Relaxed surfaces of TaAl3 (I4/mmm)

Miller indices refer to the conventional cell with roughly a = 3.8 Å, c = 8.5 Å. A slab's termination, or an adsorbate's site, needn't be the most stable one. Unless it was free, the lattice is the bulk crystal's, which may come from another functional.

A (112) slab (21 Al and 7 Ta atoms), relaxed in r2SCAN:
28
Lattice="5.0437 0 0 0 5.4245 0 0 0 28.6203" pbc="T T F"
Al 5.019 2.712 7.203
Al 2.52 1.307 7.418
Al 2.52 4.118 7.418
Ta 4.987 0 7.535
Al 3.517 0 9.738
Al 1.029 1.361 9.706
Ta 3.56 2.712 9.716
Al 1.029 4.064 9.706
Ta 2.116 0 12.039
Al 4.638 1.355 12.015
Al 2.102 2.712 11.997
Al 4.638 4.07 12.015
Al 0.668 0 14.31
Al 3.19 1.357 14.31
Ta 0.668 2.712 14.31
Al 3.19 4.068 14.31
Ta 4.264 0 16.581
Al 1.742 1.355 16.605
Al 4.278 2.712 16.623
Al 1.742 4.07 16.605
Al 2.863 0 18.882
Al 0.307 1.361 18.914
Ta 2.819 2.712 18.905
Al 0.307 4.064 18.914
Ta 1.393 0 21.086
Al 3.86 1.307 21.202
Al 3.86 4.118 21.202
Al 1.36 2.712 21.417

A (101) slab (24 Al and 8 Ta atoms), relaxed in r2SCAN:
32
Lattice="5.0437 0 0 -2.1266 7.0952 0 0 0 28.8862" pbc="T T F"
Al 1.625 5.563 7.582
Al 2.552 3.114 8.32
Al -1.059 6.642 8.317
Ta 3.53 0.607 9.24
Ta -0.035 4.169 9.255
Al 1.003 1.663 9.953
Al 2.496 5.187 10.102
Al 3.551 2.682 10.925
Al -0.054 6.245 10.938
Al 4.633 0.185 11.803
Al 1.043 3.699 11.807
Ta 2.115 1.205 12.701
Ta 3.578 4.75 12.71
Al -0.404 2.24 13.566
Al 1.06 5.783 13.56
Al 2.123 3.273 14.442
Al -1.455 6.821 14.444
Al 3.199 0.759 15.321
Al -0.392 4.31 15.326
Ta 0.68 1.793 16.186
Ta 2.134 5.344 16.176
Al 3.206 2.813 17.083
Al -0.375 6.395 17.08
Al 0.722 3.848 17.948
Al 4.287 0.316 17.961
Al 3.215 4.906 18.784
Al 1.791 1.335 18.933
Ta 4.309 2.391 19.646
Ta 0.703 5.924 19.632
Al 1.727 3.452 20.569
Al -1.884 6.979 20.566
Al -0.957 4.531 21.305

A (110) slab (36 Al and 12 Ta atoms), relaxed in r2SCAN:
48
Lattice="5.4245 0 0 0 8.5047 0 0 0 31.1736" pbc="T T F"
Al 1.356 6.379 7.617
Al 4.068 6.379 7.617
Al 2.712 0.091 8.652
Al 0 4.161 8.652
Ta 2.712 4.358 8.891
Ta 0 8.399 8.891
Al 1.356 2.126 9.988
Al 4.068 2.126 9.988
Al 1.356 6.379 10.239
Al 4.068 6.379 10.239
Al 0 0.042 11.533
Ta 2.712 0.003 11.529
Ta 0 4.25 11.529
Al 2.712 4.211 11.533
Al 1.356 2.126 12.826
Al 4.068 2.126 12.826
Al 1.356 6.379 12.897
Al 4.068 6.379 12.897
Ta 0 0 14.241
Al 2.712 0.014 14.222
Al 0 4.238 14.222
Ta 2.712 4.252 14.241
Al 1.356 2.126 15.57
Al 4.068 2.126 15.57
Al 1.356 6.379 15.603
Al 4.068 6.379 15.603
Ta 2.712 0 16.933
Ta 0 4.252 16.933
Al 2.712 4.266 16.951
Al 0 8.491 16.951
Al 1.356 2.126 18.277
Al 4.068 2.126 18.277
Al 1.356 6.379 18.347
Al 4.068 6.379 18.347
Al 0 4.294 19.641
Ta 2.712 4.255 19.645
Ta 0 8.502 19.645
Al 2.712 8.463 19.641
Al 1.356 2.126 20.935
Al 4.068 2.126 20.935
Al 1.356 6.379 21.186
Al 4.068 6.379 21.186
Ta 2.712 0.106 22.283
Ta 0 4.146 22.283
Al 2.712 4.343 22.522
Al 0 8.414 22.522
Al 1.356 2.126 23.557
Al 4.068 2.126 23.557

A (001) slab (12 Al and 4 Ta atoms), relaxed in r2SCAN with the first 8 atoms held:
16
Lattice="3.8357 0 0 0 3.8357 0 0 0 29.7832" pbc="T T F"
Al 0 0 11.702
Ta 1.918 1.918 11.702
Al 1.918 0 13.829
Al 0 1.918 13.829
Ta 0 0 15.955
Al 1.918 1.918 15.955
Al 1.918 0 18.081
Al 0 1.918 18.081
Al 1.918 1.918 7.174
Ta 0 0 7.492
Al 1.918 0 9.536
Al 0 1.918 9.536
Al 0 0 20.231
Ta 1.918 1.918 20.247
Al 1.918 0 22.327
Al 0 1.918 22.327
